Relaxed structures from a DFT study of Ni on Ga's site in GaAs (F-43m)

They can include metastable forms and reference structures, such as a clean host or a free molecule. Learned potentials proposed many of the starting structures, and made any amorphous part.

A periodic cell (As108Ga107Ni, net moment 3 μB), relaxed in HSE06:
216
Lattice="0 0 -17.0037 17.0042 0 0 0 -17.0043 0" pbc="T T T"
Ga 0 -11.338 -17.001
Ga 2.833 -8.5 -17.002
Ga 0.003 -5.658 -16.994
Ga 2.801 -2.856 -16.982
Ga 8.501 -2.835 -17.001
Ga 14.193 -2.821 -16.981
Ga 16.979 -0.036 -16.977
As 1.41 -15.592 -15.592
As 7.085 -15.59 -15.588
As 12.764 -15.598 -15.583
As 4.249 -12.754 -15.588
As 9.922 -12.757 -15.585
As 15.587 -12.756 -15.587
As 1.416 -9.918 -15.587
As 7.083 -9.917 -15.585
As 12.754 -9.919 -15.586
As 4.244 -7.078 -15.584
As 9.919 -7.083 -15.586
As 15.589 -7.083 -15.585
As 7.082 -4.25 -15.586
As 12.759 -4.249 -15.586
As 4.244 -1.422 -15.589
As 9.921 -1.418 -15.587
As 1.35 -4.209 -15.54
As 15.655 -1.495 -15.519
Ga 2.835 -16.999 -14.178
Ga 0 -14.176 -14.169
Ga 5.672 -14.168 -14.176
Ga 11.344 -14.179 -14.171
Ga 2.833 -11.336 -14.17
Ga 8.505 -11.336 -14.174
Ga 14.173 -11.338 -14.17
Ga 0.002 -8.498 -14.168
Ga 5.663 -8.497 -14.17
Ga 11.339 -8.499 -14.173
Ga 8.5 -5.666 -14.169
Ga 14.18 -5.658 -14.167
Ga 2.804 -5.648 -14.192
Ga 5.661 -2.835 -14.168
Ga 11.341 -2.834 -14.168
Ga 8.504 -0.003 -14.171
Ga 14.197 -0.036 -14.195
Ni 0.055 -2.81 -14.113
As 9.922 -15.59 -12.754
As 15.582 -15.592 -12.759
As 1.415 -12.752 -12.755
As 7.087 -12.752 -12.752
As 12.753 -12.754 -12.754
As 4.249 -9.917 -12.753
As 9.92 -9.917 -12.752
As 15.587 -9.918 -12.754
As 1.416 -7.078 -12.754
As 7.082 -7.083 -12.753
As 12.757 -7.081 -12.752
As 4.241 -4.251 -12.758
As 9.919 -4.251 -12.753
As 15.633 -4.21 -12.82
As 7.085 -1.418 -12.754
As 12.762 -1.418 -12.756
As 4.256 -15.581 -12.75
As 1.428 -1.391 -12.742
Ga 16.982 -5.648 -11.366
Ga 14.192 -2.856 -11.369
Ga 16.996 -17 -11.336
Ga 2.831 -14.168 -11.339
Ga 8.505 -14.173 -11.339
Ga 14.17 -14.175 -11.34
Ga -0.001 -11.336 -11.336
Ga 5.666 -11.334 -11.339
Ga 11.338 -11.337 -11.338
Ga 2.83 -8.497 -11.34
Ga 8.5 -8.5 -11.338
Ga 14.172 -8.5 -11.336
Ga 5.661 -5.665 -11.34
Ga 11.338 -5.667 -11.336
Ga 2.83 -2.827 -11.34
Ga 8.502 -2.835 -11.336
Ga 5.67 -0.002 -11.338
Ga 11.341 -0.006 -11.34
As 1.42 -15.582 -9.914
As 7.087 -15.587 -9.918
As 12.753 -15.589 -9.921
As 4.251 -12.752 -9.919
As 9.92 -12.753 -9.919
As 15.586 -12.754 -9.921
As 1.416 -9.917 -9.921
As 7.084 -9.918 -9.919
As 12.753 -9.918 -9.92
As 4.249 -7.084 -9.921
As 9.919 -7.085 -9.92
As 15.59 -7.079 -9.926
As 1.412 -4.251 -9.929
As 7.083 -4.252 -9.921
As 12.761 -4.249 -9.928
As 4.256 -1.414 -9.914
As 9.921 -1.418 -9.921
As 15.585 -1.422 -9.926
Ga 5.667 -14.172 -8.503
Ga 11.337 -14.172 -8.503
Ga 16.997 -14.169 -8.498
Ga 2.831 -11.334 -8.503
Ga 8.501 -11.337 -8.504
Ga 14.17 -11.336 -8.502
Ga -0.001 -8.498 -8.507
Ga 5.666 -8.5 -8.504
Ga 11.336 -8.502 -8.503
Ga 2.83 -5.665 -8.509
Ga 8.501 -5.668 -8.503
Ga 14.171 -5.668 -8.507
Ga 0.001 -2.835 -8.509
Ga 5.671 -2.836 -8.499
Ga 11.341 -2.835 -8.507
Ga 2.832 -0.002 -8.5
Ga 8.504 -0.002 -8.502
Ga 14.17 -0.005 -8.506
As 4.252 -15.587 -7.083
As 9.92 -15.588 -7.084
As 15.586 -15.59 -7.085
As 1.418 -12.752 -7.083
As 7.085 -12.753 -7.085
As 12.754 -12.754 -7.084
As 4.25 -9.918 -7.086
As 9.919 -9.919 -7.085
As 15.588 -9.917 -7.087
As 1.417 -7.083 -7.088
As 7.084 -7.085 -7.086
As 12.754 -7.084 -7.086
As 4.249 -4.252 -7.087
As 9.92 -4.251 -7.088
As 15.587 -4.25 -7.088
As 1.415 -1.418 -7.085
As 7.087 -1.417 -7.083
As 12.753 -1.418 -7.085
Ga 2.831 -14.173 -5.665
Ga 8.502 -14.172 -5.668
Ga 14.169 -14.173 -5.666
Ga 5.666 -11.337 -5.669
Ga 11.336 -11.337 -5.668
Ga 17 -11.336 -5.665
Ga 2.832 -8.5 -5.67
Ga 8.501 -8.502 -5.669
Ga 14.17 -8.501 -5.669
Ga 0.001 -5.666 -5.67
Ga 5.666 -5.668 -5.669
Ga 11.336 -5.668 -5.669
Ga 2.834 -2.835 -5.668
Ga 8.505 -2.835 -5.665
Ga 14.173 -2.834 -5.668
Ga -0.001 -0.003 -5.666
Ga 5.668 -0.002 -5.666
Ga 11.338 -0.002 -5.666
As 9.92 -12.754 -4.25
As 7.085 -9.919 -4.251
As 12.754 -9.919 -4.25
As 4.25 -7.085 -4.251
As 9.919 -7.085 -4.251
As 15.588 -7.083 -4.251
As 1.416 -4.251 -4.251
As 12.754 -4.25 -4.251
As 1.416 -15.59 -4.248
As 7.086 -15.588 -4.25
As 12.754 -15.589 -4.249
As 4.251 -12.753 -4.25
As 15.588 -12.757 -4.247
As 1.417 -9.917 -4.25
As 7.082 -4.251 -4.25
As 4.249 -1.418 -4.249
As 9.923 -1.419 -4.247
As 15.587 -1.418 -4.249
Ga -0.002 -14.179 -2.826
Ga 5.667 -14.172 -2.833
Ga 11.337 -14.172 -2.833
Ga 2.832 -11.337 -2.832
Ga 8.502 -11.337 -2.834
Ga 14.17 -11.338 -2.833
Ga 5.667 -8.502 -2.834
Ga 11.336 -8.502 -2.834
Ga 17.002 -8.499 -2.831
Ga 2.833 -5.667 -2.832
Ga 8.501 -5.668 -2.834
Ga 14.171 -5.666 -2.833
Ga 0.001 -2.834 -2.829
Ga 5.663 -2.835 -2.828
Ga 11.342 -2.834 -2.828
Ga 2.829 -0.006 -2.829
Ga 8.504 -0.002 -2.833
Ga 14.171 -0.002 -2.828
As 4.249 -15.589 -1.417
As 9.921 -15.589 -1.416
As 15.591 -15.598 -1.407
As 1.416 -12.754 -1.417
As 7.085 -12.754 -1.416
As 12.755 -12.755 -1.415
As 4.25 -9.918 -1.417
As 9.919 -9.919 -1.416
As 15.588 -9.919 -1.416
As 1.417 -7.081 -1.413
As 7.083 -7.084 -1.416
As 12.755 -7.083 -1.415
As 9.919 -4.25 -1.417
As 4.242 -4.249 -1.409
As 15.588 -4.249 -1.411
As 1.414 -1.418 -1.408
As 7.085 -1.418 -1.417
As 12.763 -1.421 -1.407
Ga 2.83 -14.175 0
Ga 8.504 -14.173 -0.001
Ga 14.171 -14.178 0.001
Ga 5.667 -11.336 0
Ga 11.337 -11.338 0
Ga 8.501 -8.501 0
Ga 14.171 -8.502 0
Ga 5.663 -5.668 0.001
Ga 11.337 -5.666 0
Ga 5.664 -0.005 0
Ga 11.342 -0.002 0.001

A periodic cell (As108Ga107Ni, charge -2, net moment 1 μB), relaxed in HSE06:
216
Lattice="0 0 -17.0037 17.0042 0 0 0 -17.0043 0" pbc="T T T"
Ga 14.173 -14.17 -17.002
Ga 0.004 -11.332 -16.997
Ga 14.175 -8.499 -16.997
Ga 0.005 -5.667 -17.001
As 1.417 -15.582 -15.588
As 7.085 -15.589 -15.587
As 12.754 -15.587 -15.586
As 4.252 -12.755 -15.589
As 9.92 -12.753 -15.587
As 15.589 -12.751 -15.583
As 1.419 -9.914 -15.58
As 7.087 -9.92 -15.59
As 12.756 -9.918 -15.584
As 4.251 -7.083 -15.581
As 9.926 -7.086 -15.591
As 15.593 -7.084 -15.58
As 1.42 -4.252 -15.58
As 7.084 -4.25 -15.584
As 12.752 -4.25 -15.588
As 4.252 -1.418 -15.583
As 9.918 -1.418 -15.586
As 15.588 -1.416 -15.587
Ga 2.83 -17.001 -14.171
Ga 0.004 -14.165 -14.164
Ga 5.667 -14.173 -14.167
Ga 11.338 -14.17 -14.167
Ga 2.841 -11.333 -14.166
Ga 8.504 -11.335 -14.169
Ga 14.179 -11.329 -14.161
Ga 5.673 -8.503 -14.165
Ga 11.343 -8.499 -14.165
Ga 8.508 -5.672 -14.173
Ga 14.174 -5.661 -14.166
Ga 0.001 -2.831 -14.162
Ga 5.656 -2.847 -14.153
Ga 11.336 -2.835 -14.166
Ga 8.497 -0.005 -14.165
Ga 14.173 0 -14.167
Ga 0.019 -8.484 -14.147
Ga 2.837 -5.667 -14.146
As 9.919 -15.588 -12.753
As 15.588 -15.583 -12.752
As 7.087 -12.755 -12.754
As 12.757 -12.751 -12.752
As 4.251 -9.918 -12.752
As 9.925 -9.92 -12.754
As 7.1 -7.084 -12.765
As 15.588 -4.252 -12.752
As 9.918 -4.25 -12.75
As 1.421 -1.407 -12.759
As 12.753 -1.416 -12.752
As 4.252 -15.589 -12.75
As 1.419 -12.746 -12.746
As 15.595 -9.912 -12.745
As 1.426 -7.077 -12.723
As 12.76 -7.084 -12.747
As 4.251 -4.254 -12.729
As 7.082 -1.42 -12.748
Ga 2.836 -14.169 -11.33
Ga 8.502 -14.172 -11.333
Ga 14.176 -14.165 -11.331
Ga 0.02 -11.313 -11.316
Ga 5.673 -11.33 -11.336
Ga 11.343 -11.332 -11.332
Ga 2.899 -8.46 -11.295
Ga 8.501 -8.505 -11.338
Ga 14.193 -8.484 -11.317
Ga 5.652 -5.72 -11.316
Ga 11.339 -5.667 -11.331
Ga 0.041 -5.607 -11.295
Ga 2.785 -2.859 -11.31
Ga 8.489 -2.846 -11.321
Ga 14.178 -2.831 -11.335
Ga 0 -0.004 -11.336
Ga 5.656 -0.015 -11.321
Ga 11.336 -0.001 -11.333
As 1.42 -15.591 -9.916
As 7.083 -15.589 -9.919
As 12.752 -15.582 -9.919
As 9.925 -12.756 -9.92
As 4.251 -12.746 -9.917
As 15.594 -12.746 -9.917
As 1.426 -9.886 -9.91
As 7.097 -9.927 -9.918
As 12.76 -9.914 -9.917
As 9.916 -7.083 -9.918
As 15.617 -7.077 -9.91
As 4.231 -7.024 -9.865
As 1.473 -4.277 -9.863
As 7.065 -4.254 -9.919
As 12.76 -4.252 -9.916
As 4.249 -1.439 -9.917
As 9.918 -1.418 -9.918
As 15.581 -1.407 -9.915
Ga 5.646 -8.476 -8.555
Ni 2.78 -5.722 -8.556
Ga 0.025 -2.859 -8.551
Ga 14.169 -17.001 -8.506
Ga 0.006 -14.169 -8.5
Ga 5.665 -14.17 -8.501
Ga 11.336 -14.172 -8.501
Ga 2.836 -11.312 -8.5
Ga 8.506 -11.338 -8.507
Ga 14.174 -11.333 -8.494
Ga 11.338 -8.498 -8.5
Ga 8.481 -5.669 -8.503
Ga 14.194 -5.667 -8.499
Ga 5.619 -2.886 -8.453
Ga 11.337 -2.838 -8.5
Ga 2.834 -0.023 -8.502
Ga 8.495 -0.007 -8.497
Ga 0.041 -8.46 -8.437
As 4.159 -4.342 -7.177
As 4.249 -15.592 -7.087
As 9.917 -15.588 -7.085
As 15.59 -15.589 -7.084
As 12.751 -12.755 -7.084
As 1.419 -12.746 -7.085
As 7.082 -12.748 -7.085
As 4.248 -9.891 -7.088
As 9.916 -9.916 -7.085
As 15.588 -9.918 -7.084
As 7.063 -7.082 -7.089
As 12.759 -7.083 -7.085
As 1.47 -7.024 -7.105
As 9.914 -4.252 -7.087
As 15.611 -4.254 -7.085
As 1.418 -1.439 -7.087
As 7.076 -1.426 -7.093
As 12.757 -1.418 -7.084
Ga 2.835 -14.17 -5.671
Ga 8.497 -14.17 -5.671
Ga 14.173 -14.173 -5.669
Ga -0.001 -11.33 -5.663
Ga 5.653 -11.317 -5.683
Ga 11.333 -11.334 -5.669
Ga 2.781 -8.476 -5.69
Ga 8.487 -8.487 -5.682
Ga 14.175 -8.503 -5.663
Ga 0.02 -5.72 -5.684
Ga 11.336 -5.667 -5.671
Ga 5.619 -5.617 -5.717
Ga 2.883 -2.886 -5.717
Ga 8.492 -2.835 -5.668
Ga 14.187 -2.847 -5.68
Ga 0.015 -0.015 -5.68
Ga 5.667 -0.011 -5.669
Ga 11.336 -0.004 -5.67
As 1.417 -15.589 -4.253
As 7.083 -15.589 -4.253
As 12.753 -15.589 -4.251
As 9.916 -12.753 -4.252
As 4.251 -12.748 -4.254
As 7.08 -9.913 -4.256
As 4.247 -7.082 -4.273
As 9.916 -7.084 -4.253
As 1.417 -4.254 -4.271
As 7.077 -4.258 -4.259
As 12.756 -4.25 -4.252
As 4.243 -1.426 -4.26
As 9.918 -1.418 -4.252
As 15.592 -1.42 -4.254
As 15.586 -12.755 -4.249
As 1.418 -9.927 -4.24
As 12.75 -9.92 -4.249
As 15.575 -7.084 -4.236
Ga 2.833 -5.669 -2.855
Ga 0.003 -14.172 -2.835
Ga 5.665 -14.17 -2.839
Ga 11.336 -14.17 -2.836
Ga 2.829 -11.338 -2.83
Ga 8.496 -11.331 -2.84
Ga 14.171 -11.335 -2.832
Ga 5.654 -8.487 -2.849
Ga 11.334 -8.499 -2.835
Ga 17.002 -8.505 -2.835
Ga 8.495 -5.662 -2.841
Ga 14.166 -5.672 -2.828
Ga 0.014 -2.846 -2.847
Ga 5.668 -2.835 -2.844
Ga 11.336 -2.836 -2.838
Ga 2.839 -0.007 -2.841
Ga 8.5 -0.002 -2.836
Ga 14.175 -0.005 -2.839
As 4.251 -15.588 -1.419
As 9.919 -15.588 -1.418
As 15.587 -15.588 -1.417
As 1.416 -12.756 -1.411
As 7.084 -12.753 -1.42
As 12.753 -12.753 -1.416
As 4.251 -9.916 -1.42
As 9.918 -9.919 -1.419
As 15.586 -9.92 -1.411
As 1.418 -7.083 -1.42
As 7.083 -7.084 -1.42
As 12.749 -7.086 -1.41
As 4.249 -4.252 -1.422
As 9.918 -4.251 -1.419
As 15.59 -4.25 -1.418
As 1.418 -1.418 -1.418
As 7.084 -1.418 -1.419
As 12.754 -1.418 -1.418
Ga 2.835 -14.172 -0.001
Ga 8.501 -14.17 0
Ga 5.667 -11.334 -0.003
Ga 11.337 -11.333 0.001
Ga 2.835 -8.498 0.001
Ga 8.501 -8.499 -0.002
Ga 5.665 -5.667 0
Ga 11.335 -5.665 -0.001
Ga 2.836 -2.838 0.001
Ga 8.499 -2.836 0
Ga 14.174 -2.835 -0.001
Ga 0.003 -0.001 0
Ga 5.666 -0.004 0
Ga 11.337 -0.002 0

A periodic cell (As108Ga107Ni, charge -1, net moment 2 μB), relaxed in HSE06:
216
Lattice="0 0 -17.0037 17.0042 0 0 0 -17.0043 0" pbc="T T T"
Ga 2.799 -14.213 -16.972
Ga 5.661 -11.345 -17.001
Ga 0.003 -5.658 -17.001
Ga 11.345 -5.661 -17.001
Ga 14.213 -2.799 -16.972
Ga 5.658 -0.003 -17.001
As 1.379 -15.676 -15.625
As 7.083 -15.589 -15.587
As 12.773 -15.59 -15.592
As 4.24 -12.765 -15.592
As 9.923 -12.756 -15.587
As 15.59 -12.772 -15.592
As 1.416 -9.924 -15.588
As 7.084 -9.923 -15.588
As 12.756 -9.923 -15.587
As 4.252 -7.087 -15.586
As 9.923 -7.084 -15.588
As 15.589 -7.083 -15.587
As 7.087 -4.252 -15.586
As 1.422 -4.248 -15.581
As 12.765 -4.24 -15.592
As 4.248 -1.422 -15.581
As 9.924 -1.415 -15.588
As 15.677 -1.382 -15.622
Ga 2.824 -16.99 -14.18
Ga 0.032 -14.213 -14.205
Ga 5.663 -14.173 -14.17
Ga 11.35 -14.181 -14.179
Ga 2.833 -11.345 -14.171
Ga 8.504 -11.341 -14.171
Ga 14.181 -11.349 -14.179
Ga 0.001 -8.504 -14.171
Ga 5.668 -8.505 -14.17
Ga 11.341 -8.504 -14.171
Ga 2.832 -5.667 -14.172
Ga 8.505 -5.668 -14.17
Ga 14.173 -5.663 -14.17
Ga 5.667 -2.832 -14.172
Ga 11.345 -2.833 -14.17
Ga 16.99 -2.826 -14.178
Ga 8.504 -0.001 -14.172
Ga 14.213 -0.032 -14.205
As 4.253 -15.593 -12.75
As 9.923 -15.588 -12.756
As 15.592 -15.592 -12.765
As 1.412 -12.765 -12.763
As 7.084 -12.755 -12.755
As 12.757 -12.757 -12.756
As 4.25 -9.922 -12.754
As 9.92 -9.92 -12.755
As 15.588 -9.923 -12.756
As 1.418 -7.087 -12.752
As 7.086 -7.086 -12.753
As 12.755 -7.084 -12.755
As 4.252 -4.252 -12.752
As 9.922 -4.25 -12.754
As 1.422 -1.422 -12.755
As 7.087 -1.418 -12.752
As 12.765 -1.412 -12.763
As 15.592 -4.254 -12.749
Ga 2.834 -14.173 -11.341
Ga 8.503 -14.173 -11.339
Ga 14.18 -14.18 -11.345
Ga 0.003 -11.345 -11.343
Ga 5.668 -11.339 -11.336
Ga 11.34 -11.34 -11.341
Ga 2.834 -8.505 -11.336
Ga 8.503 -8.503 -11.337
Ga 14.173 -8.503 -11.339
Ga 0 -5.669 -11.335
Ga 5.668 -5.668 -11.336
Ga 11.339 -5.668 -11.336
Ga 2.832 -2.832 -11.336
Ga 8.505 -2.834 -11.336
Ga 14.173 -2.834 -11.341
Ga 0.003 -0.003 -11.346
Ga 5.668 0 -11.336
Ga 11.345 -0.003 -11.343
As 1.417 -15.589 -9.921
As 7.085 -15.587 -9.92
As 12.756 -15.588 -9.921
As 4.249 -12.755 -9.92
As 9.918 -12.753 -9.923
As 15.588 -12.756 -9.921
As 1.416 -9.923 -9.92
As 7.085 -9.92 -9.919
As 12.753 -9.919 -9.922
As 4.251 -7.086 -9.918
As 9.92 -7.085 -9.919
As 15.587 -7.085 -9.919
As 1.418 -4.252 -9.916
As 7.086 -4.251 -9.918
As 12.755 -4.249 -9.919
As 4.252 -1.418 -9.916
As 9.923 -1.416 -9.92
As 15.589 -1.417 -9.921
Ga 0.001 -14.173 -8.501
Ga 5.665 -14.173 -8.501
Ga 11.336 -14.171 -8.507
Ga 2.833 -11.341 -8.5
Ga 8.502 -11.338 -8.502
Ga 14.171 -11.336 -8.507
Ga 0.001 -8.499 -8.505
Ga 5.667 -8.503 -8.501
Ga 11.338 -8.502 -8.502
Ga 2.834 -5.668 -8.499
Ga 8.503 -5.667 -8.5
Ga 14.173 -5.665 -8.501
Ga 0.001 -2.832 -8.5
Ga 5.668 -2.834 -8.499
Ga 11.341 -2.833 -8.5
Ga 2.832 -0.001 -8.5
Ga 8.499 -0.001 -8.505
Ga 14.173 -0.001 -8.501
As 4.248 -15.588 -7.081
As 9.912 -15.585 -7.092
As 15.588 -15.588 -7.082
As 1.417 -12.756 -7.081
As 7.082 -12.753 -7.086
As 12.75 -12.75 -7.091
As 4.249 -9.92 -7.084
As 9.918 -9.918 -7.086
As 15.585 -9.912 -7.092
As 1.416 -7.084 -7.081
As 7.085 -7.084 -7.084
As 12.753 -7.081 -7.085
As 4.25 -4.25 -7.082
As 9.92 -4.249 -7.084
As 15.588 -4.248 -7.081
As 1.416 -1.415 -7.08
As 7.084 -1.416 -7.081
As 12.756 -1.417 -7.081
Ga 11.328 -17.001 -5.676
Ga 2.825 -14.181 -5.655
Ga 8.497 -14.171 -5.668
Ga 14.167 -14.166 -5.671
Ga 5.663 -11.34 -5.664
Ga 11.335 -11.335 -5.669
Ga 17.001 -11.328 -5.677
Ga 2.833 -8.504 -5.663
Ga 8.502 -8.502 -5.666
Ga 14.171 -8.497 -5.668
Ga 0.003 -5.661 -5.659
Ga 5.668 -5.668 -5.665
Ga 11.34 -5.663 -5.664
Ga 2.833 -2.833 -5.66
Ga 8.504 -2.833 -5.663
Ga 14.181 -2.825 -5.655
Ga -0.001 0.001 -5.654
Ga 5.661 -0.003 -5.659
As 12.736 -15.582 -4.269
As 9.913 -12.75 -4.254
As 15.582 -12.735 -4.269
As 7.082 -9.918 -4.251
As 12.75 -9.913 -4.254
As 9.918 -7.081 -4.251
As 1.412 -15.59 -4.232
As 7.083 -15.588 -4.248
As 4.248 -12.757 -4.247
As 1.417 -9.923 -4.248
As 4.249 -7.084 -4.249
As 15.588 -7.083 -4.248
As 1.412 -4.24 -4.239
As 7.084 -4.249 -4.249
As 12.757 -4.248 -4.247
As 4.24 -1.412 -4.239
As 9.923 -1.417 -4.248
As 15.59 -1.412 -4.232
Ga 14.166 -16.97 -2.839
Ga 5.659 -14.18 -2.825
Ga 11.334 -14.166 -2.838
Ga 16.971 -14.165 -2.839
Ga 2.825 -11.349 -2.823
Ga 8.497 -11.336 -2.833
Ga 14.167 -11.333 -2.838
Ga 0.001 -8.503 -2.831
Ga 5.665 -8.503 -2.831
Ga 11.336 -8.497 -2.833
Ga 2.834 -5.663 -2.831
Ga 8.503 -5.665 -2.831
Ga 14.18 -5.659 -2.824
Ga 0.032 -2.799 -2.791
Ga 5.663 -2.834 -2.831
Ga 11.35 -2.825 -2.823
Ga 2.798 -0.032 -2.791
Ga 8.503 -0.001 -2.831
As 4.239 -15.592 -1.413
As 9.922 -15.588 -1.416
As 15.566 -15.564 -1.441
As 1.412 -12.772 -1.414
As 7.083 -12.756 -1.416
As 12.736 -12.736 -1.422
As 4.248 -9.923 -1.416
As 9.912 -9.912 -1.419
As 15.588 -9.922 -1.416
As 1.417 -7.083 -1.415
As 7.084 -7.084 -1.417
As 12.756 -7.083 -1.416
As 4.253 -4.253 -1.412
As 9.923 -4.248 -1.416
As 15.592 -4.239 -1.412
As 7.083 -1.417 -1.415
As 12.773 -1.412 -1.414
As 1.379 -1.379 -1.328
Ni 16.946 -16.949 -0.055
Ga 8.503 -14.173 0.001
Ga 14.166 -14.166 -0.034
Ga -0.001 -11.35 -0.001
Ga 11.328 -11.328 -0.003
Ga 2.832 -8.504 0.001
Ga 8.499 -8.499 0.001
Ga 14.173 -8.503 0.001
Ga 5.668 -5.668 0
Ga 2.824 -2.824 -0.014
Ga 8.504 -2.832 0.001
Ga 11.351 0.001 -0.001
